Relaxed point defects in GaAlTe3 (Cc)

Each is one defect in a periodic cell, named by the atoms that it adds and removes. Nearby atoms may have rearranged, and its site needn't be the most stable one. Unless it was free, the lattice is the bulk crystal's, which may come from another functional.

Al in place of one Te atom (Al11Ga10Te29, charge -3), relaxed in r2SCAN+rVV10:
50
Lattice="-9.6273 0 6.8053 -8.5228 6.3534 -6.8907 -8.5228 -6.3534 -6.8907" pbc="T T T"
Te -14.4 -0.486 -11.153
Al -16.795 0.757 -11.162
Ga -18.309 -1.079 -10.552
Te -21.833 1.116 -7.919
Te -18.042 -1.012 -7.792
Te -14.591 1.183 -7.798
Te -14.525 -2.997 -7.695
Te -10.913 3.297 -7.688
Te -10.742 -0.903 -7.615
Al -11.948 -3.106 -6.86
Ga -19.475 1.049 -6.88
Ga -12.217 1.113 -6.832
Al -15.655 3.296 -6.839
Ga -8.622 -5.255 -6.692
Te -15.676 -1.115 -4.47
Te -19.199 -3.433 -4.358
Te -8.507 -1.122 -4.403
Te -12.268 5.185 -4.416
Te -19.464 0.757 -4.257
Te -8.677 2.859 -4.29
Te -11.921 -3.349 -4.206
Te -11.985 0.988 -4.163
Te -15.867 3.009 -4.232
Al -16.745 -3.258 -3.551
Ga -21.291 -1.501 -3.499
Ga -13.336 -1.199 -3.461
Al -20.475 3.052 -3.536
Al -6.215 3.419 -3.5
Al -9.226 -3.403 -3.367
Ga -6.168 -0.882 -3.437
Al -13.331 3.134 -3.397
Te -16.934 1.037 -1.094
Te -9.567 1.042 -1.107
Te -2.387 1.194 -1.074
Te -16.907 -3.071 -0.928
Te -16.706 5.364 -0.889
Te -13.071 -0.967 -0.793
Te -5.758 -0.927 -0.793
Te -9.672 -3.031 -0.724
Te -13.254 3.293 -0.738
Al -14.418 -3.134 -0.072
Ga -14.608 1.097 -0.051
Al -17.981 3.179 -0.099
Ga -7.256 1.129 -0.022
Al -10.64 3.13 -0.041
Te -10.985 -1.087 2.486
Te -14.519 -3.115 2.586
Te -6.948 0.897 2.616
Te -14.35 1.264 2.597
Ga -8.587 -1.096 3.414

Al in place of one Te atom (Al11Ga10Te29, charge +2, atomic moments summing to 0.5 μB), loosely relaxed in r2SCAN+rVV10:
50
Lattice="-9.6273 0 6.8053 -8.5228 6.3534 -6.8907 -8.5228 -6.3534 -6.8907" pbc="T T T"
Te -17.035 1.115 -10.937
Ga -18.123 -1.234 -10.229
Te -21.543 1.08 -8.027
Te -14.574 1.068 -7.871
Te -14.568 -3.036 -7.728
Te -17.857 -1.089 -7.559
Te -10.753 -0.964 -7.605
Te -10.946 3.351 -7.602
Al -15.68 3.223 -7.017
Al -12.052 -3.19 -6.946
Ga -12.255 1.168 -6.826
Ga -8.715 -5.364 -6.713
Ga -19.305 0.978 -6.663
Al -8.178 -0.895 -5.954
Te -12.436 -3.065 -4.374
Te -23.098 -0.945 -4.425
Te -15.918 -0.89 -4.356
Te -15.717 3.21 -4.318
Te -11.945 5.45 -4.349
Te -19.423 -3.286 -4.196
Te -11.901 1.121 -4.192
Te -8.418 2.897 -4.195
Te -19.181 1 -4.06
Ga -6.431 -0.968 -3.878
Al -16.864 -3.102 -3.493
Ga -20.724 -1.068 -3.482
Al -20.533 3.214 -3.468
Al -5.857 3.168 -3.483
Al -13.202 3.339 -3.457
Ga -13.537 -0.842 -3.446
Al -10.892 -4.523 -2.886
Te -6.019 -0.964 -1.117
Te -2.462 1.038 -0.968
Te -13.01 -0.932 -0.854
Te -16.87 1.014 -0.939
Te -9.723 1.023 -0.938
Te -9.764 -3.18 -0.791
Te -13.3 3.409 -0.792
Te -16.736 5.388 -0.802
Te -16.842 -3.154 -0.746
Al -14.208 -3.148 -0.039
Ga -7.326 1.095 -0.043
Ga -14.42 1.154 0.018
Al -18.042 3.212 -0.019
Al -10.76 3.152 0.031
Te -10.914 -1.073 2.385
Te -14.511 -3.292 2.556
Te -14.156 1.012 2.614
Te -7.043 1.034 2.654
Ga -8.58 -1.001 3.397
